Relaxed surfaces of AlGaF6 (P312)

Miller indices refer to the conventional cell with roughly a = 4.7 Å, c = 4.3 Å. A slab's termination, or an adsorbate's site, needn't be the most stable one. Unless it was free, the lattice is the bulk crystal's, which may come from another functional.

A (10-10) slab (3 Al, 18 F and 3 Ga atoms), relaxed in r2SCAN with the first 10 atoms held:
24
Lattice="4.3691 0 0 0 4.6568 0 0 0 26.0388" pbc="T T F"
F 1.065 1.659 11.003
F 3.304 2.998 11.003
Al 0 2.328 12.312
F 3.304 0.86 12.387
F 1.065 3.797 12.387
F 1.065 1.529 13.546
F 3.304 3.127 13.546
Ga 2.185 0 13.656
F 3.304 0.669 15.036
F 1.065 3.987 15.036
F 0.105 4.589 6.666
Al 0.011 4.656 8.294
F 1.088 1.478 8.374
F 3.257 3.213 8.37
F 3.293 0.812 9.435
F 1.067 3.865 9.474
Ga 2.181 2.337 9.615
Al 0 0.001 16.351
F 1.074 1.469 16.441
F 3.296 3.189 16.443
F 3.35 0.805 17.573
F 1.02 3.854 17.573
Ga 2.184 2.328 17.672
F 2.179 2.325 19.385

A (11-20) slab (5 Al, 30 F and 5 Ga atoms), relaxed in r2SCAN:
40
Lattice="4.3691 0 0 0 8.0659 0 0 0 24.974" pbc="T T F"
F 2.444 0.265 6.461
F 4.078 5.038 6.574
F 3.36 2.688 7.162
Ga 2.257 1.297 7.814
Al 4.34 4.039 7.842
F 1.129 2.741 8.246
F 1.135 5.214 8.635
F 0.997 0.131 8.685
F 3.317 4.126 9.286
F 3.289 1.241 9.373
F 3.303 6.768 9.477
Al 0 0.005 10.16
Ga 2.185 5.395 10.161
F 1.064 6.769 10.829
F 1.06 1.25 10.962
F 1.07 4.109 11.024
F 3.302 0.079 11.627
F 3.307 5.274 11.683
F 3.304 2.73 11.812
Ga 2.185 1.352 12.487
Al 0 4.036 12.487
F 1.065 2.73 13.162
F 1.067 0.079 13.347
F 1.062 5.274 13.291
F 3.299 4.109 13.95
F 3.309 1.25 14.012
F 3.305 6.769 14.145
Al 0 0.005 14.814
Ga 2.184 5.395 14.813
F 1.066 6.768 15.497
F 1.08 1.241 15.601
F 1.052 4.126 15.688
F 3.372 0.131 16.289
F 3.234 5.214 16.339
F 3.24 2.741 16.728
Al 0.029 4.039 17.132
Ga 2.112 1.297 17.16
F 1.009 2.688 17.812
F 0.291 5.038 18.4
F 1.925 0.265 18.513

A (10-10) slab (3 Al, 18 F and 3 Ga atoms), relaxed in r2SCAN with the first 8 atoms held:
24
Lattice="4.3691 0 0 0 4.6568 0 0 0 24.8795" pbc="T T F"
F 3.304 0.799 11.003
F 1.065 3.858 11.003
Ga 2.185 2.328 11.113
F 1.065 1.659 12.493
F 3.304 2.998 12.493
Al 0 2.328 13.802
F 3.304 0.86 13.877
F 1.065 3.797 13.877
F 1.207 1.227 6.477
F 3.162 3.43 6.477
Ga 2.185 0 7.18
F 3.345 0.723 8.466
F 1.024 3.933 8.466
Al 0 0 9.769
F 1.081 1.457 9.835
F 3.288 3.2 9.835
F 1.055 1.522 15.042
F 3.314 3.135 15.042
Ga 2.185 0 15.144
F 3.268 0.713 16.52
F 1.101 3.944 16.52
Al 0 0 17.711
F 0.901 1.166 18.414
F 3.468 3.491 18.414

A (11-22) slab (7 Al, 42 F and 7 Ga atoms), relaxed in r2SCAN:
56
Lattice="6.3855 0 0 0 8.0659 0 0 0 24.1362" pbc="T T F"
F 4.778 2.519 5.835
F 0.67 4.318 6.459
F 6.231 0.746 7.248
Ga 4.575 1.887 7.419
F 2.962 5.529 7.437
F 3.421 0.259 7.462
F 2.797 2.754 7.476
Al 1.878 4.181 7.532
F 4.981 3.693 8.593
F 5.203 6.857 8.575
Ga 3.322 6.932 8.715
F 1.389 7.048 8.718
Al 0.01 0.129 8.907
F 4.974 1.274 9.128
F 1.319 4.083 9.163
F 1.189 1.457 9.284
F 3.527 5.404 9.91
F 3.293 2.871 10.257
Al 4.686 4.049 10.315
F 3.244 7.967 10.285
Ga 1.463 2.752 10.63
F 5.92 5.333 10.721
F 6.183 7.899 10.675
F 5.994 2.858 10.777
F 1.769 1.304 11.823
F 1.689 6.782 11.901
F 1.652 4.037 11.986
Ga 6.182 6.632 12.068
Al 2.989 8.033 12.068
F 4.327 4.037 12.15
F 4.29 6.782 12.236
F 4.21 1.304 12.314
F 6.37 2.858 13.36
F 0.059 5.333 13.416
Ga 4.515 2.752 13.506
F 6.181 7.899 13.461
Al 1.293 4.049 13.821
F 2.685 2.871 13.88
F 2.735 7.967 13.851
F 2.452 5.404 14.226
F 4.79 1.457 14.852
F 1.005 1.274 15.008
F 4.659 4.083 14.973
Al 5.969 0.129 15.229
Ga 2.657 6.932 15.422
F 4.59 7.048 15.418
F 0.998 3.693 15.543
F 0.776 6.857 15.561
Al 4.1 4.181 16.604
F 2.558 0.259 16.675
Ga 1.404 1.887 16.718
F 3.182 2.754 16.661
F 3.016 5.529 16.7
F 6.133 0.746 16.888
F 5.309 4.318 17.677
F 1.2 2.519 18.302

A (10-11) slab (8 Al, 48 F and 8 Ga atoms), relaxed in r2SCAN with the first 26 atoms held:
64
Lattice="6.3855 0 0 2.9894 8.6724 0 0 0 25.7937" pbc="T T F"
F 7.436 3.836 10.95
F 5.738 8.172 10.95
Ga 6.182 2.421 11.124
Ga 4.484 6.757 11.124
F 4.789 1.156 11.378
F 3.091 5.493 11.378
Al 2.989 1.171 11.618
Al 7.677 5.507 11.618
F 1.19 1.324 11.802
F 5.877 5.66 11.802
F 3.135 2.805 12.395
F 7.823 7.141 12.395
F 5.833 3.003 12.897
F 4.135 7.339 12.897
F 3.23 0.407 13.247
F 7.917 4.743 13.247
F 5.738 0.67 13.914
F 4.04 5.006 13.914
Ga 2.786 3.592 14.087
Ga 7.473 7.928 14.087
F 1.393 2.327 14.342
F 6.08 6.663 14.342
Al 5.979 2.341 14.581
Al 4.281 6.678 14.581
F 4.179 2.495 14.766
F 2.481 6.831 14.766
F 2.648 1.714 6.641
F 6.886 6.404 6.849
F 6.182 0.799 7.06
F 2.828 7.013 7.95
F 4.504 2.727 8.056
Ga 7.842 5.753 8.131
Ga 3.275 1.185 8.153
F 6.403 4.384 8.312
F 2.921 4.555 8.398
F 4.858 8.61 8.436
Al 0.062 0.051 8.525
F 4.565 0.056 8.816
Al 4.701 4.27 8.788
F 4.796 5.925 9.419
F 6.534 1.66 9.467
F 2.868 1.843 9.919
F 7.534 6.148 9.927
F 3.256 7.896 10.241
F 4.882 3.607 10.399
F 6.161 4.015 15.251
F 4.369 8.283 15.429
F 7.062 8.489 15.846
F 2.45 4.208 15.869
F 6.211 1.6 16.186
F 4.563 5.872 16.212
Ga 5.812 4.692 16.937
F 2.45 1.861 17.034
Ga 0.974 0.4 17.217
F 6.946 6.141 17.344
F 8.946 7.739 17.316
F 4.454 3.534 17.365
Al 2.574 3.518 17.526
Al 7.169 7.95 17.543
F 7.116 3.654 17.682
F 5.371 7.916 17.705
F 4.336 0.378 18.753
F 0.691 1.123 18.772
F 2.756 4.553 18.8
